Relaxed crystal structures

Rh2As (P4/nmm), relaxed in r2SCAN:
{"group": "P4/nmm", "origin": 2, "cell": {"a": 3.81, "c": 6.136}, "sites": [["Rh", "2a", 0.75, 0.25, 0], ["Rh", "2c", 0.25, 0.25, 0.3741], ["As", "2c", 0.25, 0.25, 0.7496]]}

KSrAs (P4/nmm), relaxed in r2SCAN:
{"group": "P4/nmm", "origin": 2, "cell": {"a": 5.43, "c": 7.759}, "sites": [["Sr", "2a", 0.75, 0.25, 0], ["K", "2c", 0.25, 0.25, 0.3868], ["As", "2c", 0.25, 0.25, 0.8048]]}

NaCdAs (P63mc), relaxed in r2SCAN:
{"group": "P6_3mc", "cell": {"a": 4.567, "c": 7.351}, "sites": [["Na", "2a", 0, 0, 0], ["Cd", "2b", "1/3", "2/3", 0.2918], ["As", "2b", "1/3", "2/3", 0.6845]]}

NaCdAs (P-62m), relaxed in r2SCAN:
{"group": "P-62m", "cell": {"a": 7.191, "c": 4.459}, "sites": [["Na", "3g", 0.5806, 0, 0.5], ["Cd", "3f", 0.2644, 0, 0], ["As", "2c", "1/3", "2/3", 0], ["As", "1b", 0, 0, 0.5]]}
